Relaxed structures: Fm-3m Pd(100) on Fm-3m TaN(100)

5 cells of Pd(100) on 4 of TaN(100), with [031] along [011]; the film is strained by +0.7% and +0.7% in the plane and −1.0% along its normal. The learned potential PET-MAD placed the film on the substrate, for up to three pairs of terminations. DFT then relaxed up to 6 Å on each side of the interface, with the rest of the substrate held and the rest of the film rigid, and the same atoms of each slab alone.

The strained slab of Fm-3m Pd(100) alone (Pd30), relaxed in r2SCAN+rVV10:
30
Lattice="6.2063 0 0 0 6.2063 0 0 0 23.04" pbc="T T F"
Pd 0.995 0.539 6.761
Pd 3.474 1.784 6.762
Pd 5.958 3.023 6.761
Pd 2.237 4.27 6.762
Pd 4.718 5.508 6.763
Pd 5.338 1.161 8.659
Pd 1.613 2.405 8.658
Pd 4.096 3.644 8.659
Pd 0.374 4.885 8.659
Pd 2.855 6.129 8.66
Pd 0.991 0.54 10.567
Pd 3.475 1.782 10.568
Pd 5.957 3.022 10.566
Pd 2.232 4.264 10.567
Pd 4.716 5.505 10.567
Pd 5.336 1.159 12.474
Pd 1.612 2.401 12.474
Pd 4.095 3.642 12.474
Pd 0.371 4.883 12.474
Pd 2.853 6.124 12.474
Pd 0.991 0.538 14.383
Pd 3.473 1.779 14.383
Pd 5.956 3.021 14.383
Pd 2.232 4.262 14.383
Pd 4.715 5.503 14.383
Pd 5.334 1.159 16.279
Pd 1.61 2.4 16.279
Pd 4.093 3.641 16.279
Pd 0.369 4.883 16.279
Pd 2.852 6.124 16.279
